Relaxed surfaces of Zr5PdGe2 (Cmcm)

Miller indices refer to the conventional cell with roughly a = 13.9 Å, b = 8.0 Å, c = 5.5 Å. A slab's termination, or an adsorbate's site, needn't be the most stable one. Unless it was free, the lattice is the bulk crystal's, which may come from another functional.

A (001) slab (16 Ge, 8 Pd and 40 Zr atoms), relaxed in r2SCAN:
64
Lattice="8.0728 0 0 0 14.219 0 0 0 26.1062" pbc="T T F"
Zr 8.071 4.908 7.61
Zr 8.071 9.311 7.61
Ge 1.538 2.759 8.672
Ge 1.538 11.46 8.672
Ge 5.614 4.365 8.774
Ge 5.614 9.854 8.774
Pd 0.807 7.11 8.92
Zr 1.867 0 9.107
Zr 7.04 1.749 9.096
Zr 3.023 5.337 9.093
Zr 5.981 7.11 9.121
Zr 3.023 8.882 9.093
Zr 7.04 12.47 9.096
Pd 4.918 0 9.289
Zr 3.987 2.459 10.036
Zr 3.987 11.76 10.036
Zr 0.034 4.651 10.256
Zr 0.034 9.568 10.256
Pd 3.261 0 11.605
Pd 7.371 7.11 11.571
Zr 1.025 1.788 11.672
Ge 6.49 2.753 11.696
Ge 2.511 4.327 11.697
Zr 5.09 5.28 11.656
Zr 2.214 7.11 11.691
Zr 5.09 8.939 11.656
Ge 2.511 9.892 11.697
Ge 6.49 11.466 11.696
Zr 1.025 12.431 11.672
Zr 6.123 0 11.794
Zr 0.014 4.768 13.045
Zr 0.014 9.451 13.045
Zr 4.022 2.342 13.062
Zr 4.022 11.877 13.062
Zr 5.986 7.11 14.312
Zr 1.822 0 14.416
Ge 1.525 2.783 14.409
Ge 5.62 4.356 14.41
Zr 3.012 5.321 14.435
Zr 3.012 8.898 14.435
Ge 5.62 9.863 14.41
Ge 1.525 11.436 14.409
Pd 4.738 0 14.535
Zr 7.02 1.829 14.451
Pd 0.776 7.11 14.501
Zr 7.02 12.39 14.451
Zr 4.002 2.459 15.85
Zr 4.002 11.76 15.85
Zr 0.05 4.651 16.07
Zr 0.05 9.568 16.07
Pd 7.191 7.11 16.817
Zr 6.128 0 16.986
Zr 1.014 1.773 17.013
Zr 5.07 5.361 17.011
Zr 2.17 7.11 16.999
Zr 5.07 8.858 17.011
Zr 1.014 12.446 17.013
Pd 3.23 0 17.186
Ge 6.495 2.744 17.332
Ge 6.495 11.475 17.332
Ge 2.498 4.351 17.435
Ge 2.498 9.868 17.435
Zr 4.038 2.202 18.497
Zr 4.038 12.017 18.497

A (001) slab (8 Ge, 4 Pd and 20 Zr atoms), relaxed in r2SCAN with the first 16 atoms held:
32
Lattice="8.0728 0 0 -4.0364 7.1095 0 0 0 24.7179" pbc="T T F"
Zr 1.917 0 10.277
Pd 4.738 0 10.277
Zr 7.023 1.767 10.277
Ge 1.538 2.734 10.277
Ge 5.574 4.375 10.277
Zr 2.986 5.343 10.277
Zr 4.036 2.403 11.665
Zr 0 4.707 11.665
Pd 3.334 0 13.053
Zr 6.156 0 13.053
Zr 1.05 1.767 13.053
Ge -1.538 2.734 13.053
Ge 2.499 4.375 13.053
Zr -2.986 5.343 13.053
Zr 4.036 2.403 14.441
Zr 0 4.707 14.441
Ge 6.532 2.695 7.432
Ge 2.495 4.415 7.432
Zr 1.045 1.782 7.638
Zr -2.991 5.327 7.638
Zr 6.043 0 7.725
Pd 3.142 0 7.861
Zr 4.051 2.47 8.682
Zr 0.015 4.639 8.682
Zr 1.882 0 15.636
Zr 7.027 1.791 15.65
Zr 2.99 5.318 15.65
Pd 4.789 0 15.843
Ge 1.543 2.769 16.029
Ge 5.579 4.34 16.029
Zr 4.048 2.22 17.127
Zr 0.012 4.89 17.127

A (100) slab (8 Ge, 4 Pd and 20 Zr atoms), relaxed in r2SCAN:
32
Lattice="5.5531 0 0 0 8.0728 0 0 0 27.5783" pbc="T T F"
Ge 1.388 2.467 7.513
Ge 4.165 5.606 7.513
Zr 0 0 7.821
Zr 2.777 0 7.821
Zr 4.165 2.995 8.406
Zr 1.388 5.078 8.406
Pd 4.165 0.756 10.197
Pd 1.388 7.317 10.197
Zr 1.388 2.097 10.256
Zr 4.165 5.976 10.256
Zr 4.165 2.978 12.014
Zr 1.388 5.094 12.014
Zr 0 0 12.623
Zr 2.777 0 12.623
Ge 1.388 2.509 12.966
Ge 4.165 5.564 12.966
Ge 4.165 1.527 14.613
Ge 1.388 6.545 14.613
Zr 0 4.036 14.955
Zr 2.777 4.036 14.955
Zr 1.388 1.058 15.564
Zr 4.165 7.015 15.564
Zr 4.165 1.939 17.323
Zr 1.388 6.134 17.323
Pd 1.388 3.281 17.381
Pd 4.165 4.792 17.381
Zr 1.388 1.041 19.172
Zr 4.165 7.031 19.172
Zr 0 4.036 19.758
Zr 2.777 4.036 19.758
Ge 4.165 1.569 20.065
Ge 1.388 6.504 20.065

A (110) slab (8 Ge, 4 Pd and 20 Zr atoms), relaxed in r2SCAN with the first 12 atoms held:
32
Lattice="5.5531 0 0 0 8.1754 0 0 0 27.4148" pbc="T T F"
Pd 1.388 1.85 11.661
Ge 4.165 6.761 11.874
Zr 0 4.286 12.237
Zr 2.777 4.286 12.237
Zr 1.388 7.362 12.776
Zr 4.165 1.15 12.895
Zr 1.388 2.259 14.52
Ge 1.388 5.242 14.548
Ge 4.165 3.341 14.574
Zr 4.165 6.325 14.602
Zr 1.388 7.433 16.228
Zr 4.165 1.222 16.347
Ge 1.388 1.023 7.539
Zr 1.388 6.337 7.591
Ge 4.165 7.355 7.565
Zr 4.165 2.051 7.674
Zr 1.388 3.228 9.167
Zr 4.165 5.232 9.27
Zr 0.003 0.103 9.87
Zr 2.774 0.103 9.87
Ge 1.388 5.788 10.223
Pd 4.165 2.561 10.404
Zr 0.017 4.27 16.906
Zr 2.759 4.27 16.906
Ge 1.388 1.793 17.187
Pd 4.165 6.81 17.342
Pd 1.388 6.054 18.897
Ge 4.165 2.797 19.078
Zr 0.059 0.366 19.216
Zr 2.717 0.366 19.216
Zr 4.165 5.489 19.54
Zr 1.388 3.302 19.608

A (312) slab (20 Ge, 10 Pd and 50 Zr atoms), relaxed in r2SCAN:
80
Lattice="9.883 0 0 -0.1687 14.041 0 0 0 25.4152" pbc="T T F"
Ge 7.997 0.051 7.587
Ge 7.286 9.758 7.825
Zr 3.168 1.795 7.854
Zr 9.447 2.401 7.98
Zr 4.499 9.246 8
Zr 9.253 11.713 7.965
Zr 2.956 12.308 8.013
Pd 7.439 4.254 8.12
Zr 4.518 4.633 8.051
Ge 1.762 4.295 8.207
Zr 7.103 7.029 8.295
Zr 1.957 7.067 8.411
Pd 1.93 9.844 8.534
Ge 1.141 0.055 8.601
Zr 6.162 12.287 8.725
Zr 6.246 1.757 8.808
Ge 4.559 7.003 9.643
Zr 9.55 5.382 9.822
Zr 9.414 8.907 9.758
Ge 4.136 2.829 10.241
Pd 3.971 11.2 10.191
Zr 1.317 2.345 10.331
Zr 8.663 0.126 10.399
Zr 6.073 9.338 10.413
Zr 1.042 11.833 10.389
Zr 3.766 0.092 10.454
Zr 6.162 4.788 10.454
Ge 8.138 11.412 10.592
Pd 8.429 2.906 10.662
Zr 2.839 5.288 11.007
Zr 2.792 8.702 11.032
Ge 7.722 7.106 11.06
Ge 1.284 0.076 12.074
Zr 6.059 12.455 12.1
Zr 6.185 1.903 12.167
Pd 0.6 4.201 12.402
Ge 0.656 9.812 12.414
Zr 2.826 2.424 12.746
Zr 0.301 7.081 12.694
Zr 5.248 7.147 12.721
Zr 7.717 9.448 12.651
Zr 2.723 11.804 12.669
Zr 7.715 4.78 12.764
Ge 4.893 4.416 13.001
Pd 4.949 10.027 13.013
Zr 9.248 12.326 13.249
Ge 4.434 0.111 13.341
Zr 9.373 1.773 13.315
Zr 2.757 5.526 14.383
Ge 7.71 7.122 14.355
Zr 2.711 8.941 14.408
Ge 7.294 2.816 14.823
Pd 7.003 11.323 14.753
Zr 1.952 0.096 14.961
Zr 6.938 0.062 15.016
Zr 4.507 2.395 15.026
Zr 9.36 4.891 15.002
Zr 9.27 9.44 14.961
Zr 4.232 11.883 15.084
Pd 1.579 3.028 15.224
Ge 1.413 11.4 15.174
Zr 5.882 8.847 15.593
Zr 6.018 5.322 15.657
Ge 0.99 7.225 15.772
Zr 9.186 12.472 16.607
Zr 9.27 1.941 16.69
Ge 4.577 0.133 16.814
Pd 3.619 4.384 16.882
Zr 3.592 7.162 17.004
Zr 8.329 7.2 17.12
Ge 3.787 9.934 17.208
Pd 7.993 9.974 17.295
Zr 2.593 1.92 17.403
Zr 1.05 4.982 17.415
Zr 1.031 9.596 17.364
Zr 5.985 11.827 17.435
Zr 6.179 2.515 17.451
Ge 8.146 4.471 17.59
Zr 2.381 12.434 17.561
Ge 7.604 0.136 17.829

A (130) slab (16 Ge, 8 Pd and 40 Zr atoms), relaxed in r2SCAN:
64
Lattice="5.5531 0 0 0 21.7071 0 0 0 24.3267" pbc="T T F"
Ge 4.165 3.81 7.56
Pd 4.165 21.076 7.564
Zr 4.165 11.59 7.677
Ge 1.388 11.062 7.814
Zr 2.828 18.627 7.877
Zr 5.501 18.627 7.877
Zr 4.165 6.409 8.215
Zr 1.388 4.726 8.32
Zr 4.165 15.668 8.348
Ge 4.165 9.063 8.576
Ge 1.388 16.323 8.643
Zr 2.79 1.621 8.664
Zr 5.539 1.621 8.664
Zr 1.388 8.317 8.724
Pd 1.388 20.855 8.799
Zr 1.388 13.534 8.919
Pd 4.165 13.392 9.863
Ge 4.165 17.899 10.2
Zr 4.165 20.608 10.2
Zr 4.165 4.206 10.376
Zr 2.79 10.824 10.386
Zr 5.539 10.824 10.386
Ge 1.388 3.21 10.576
Zr 1.388 18.7 10.781
Zr 4.165 7.803 10.992
Ge 4.165 1.444 11.177
Zr 2.787 15.661 11.203
Zr 5.542 15.661 11.203
Zr 1.388 0.408 11.431
Zr 1.388 5.852 11.431
Ge 1.388 8.582 11.488
Pd 1.388 13.113 11.528
Pd 4.165 5.592 12.798
Ge 4.165 10.123 12.838
Zr 4.165 12.853 12.895
Zr 4.165 18.297 12.895
Zr 0.011 3.044 13.124
Zr 2.766 3.044 13.124
Ge 1.388 17.261 13.149
Zr 1.388 10.902 13.334
Zr 4.165 0.005 13.546
Ge 4.165 15.495 13.751
Zr 0.014 7.88 13.941
Zr 2.763 7.88 13.941
Zr 1.388 14.499 13.95
Ge 1.388 0.805 14.127
Zr 1.388 19.804 14.127
Pd 1.388 5.313 14.463
Zr 4.165 5.17 15.408
Pd 4.165 19.557 15.528
Zr 4.165 10.388 15.603
Ge 4.165 2.382 15.684
Zr 0.014 17.084 15.662
Zr 2.763 17.084 15.662
Ge 1.388 9.642 15.75
Zr 1.388 3.037 15.979
Zr 4.165 13.979 16.007
Zr 1.388 12.296 16.112
Zr 0.052 0.078 16.45
Zr 2.725 0.078 16.45
Ge 4.165 7.643 16.513
Zr 1.388 7.115 16.649
Ge 1.388 14.894 16.767
Pd 1.388 19.336 16.762
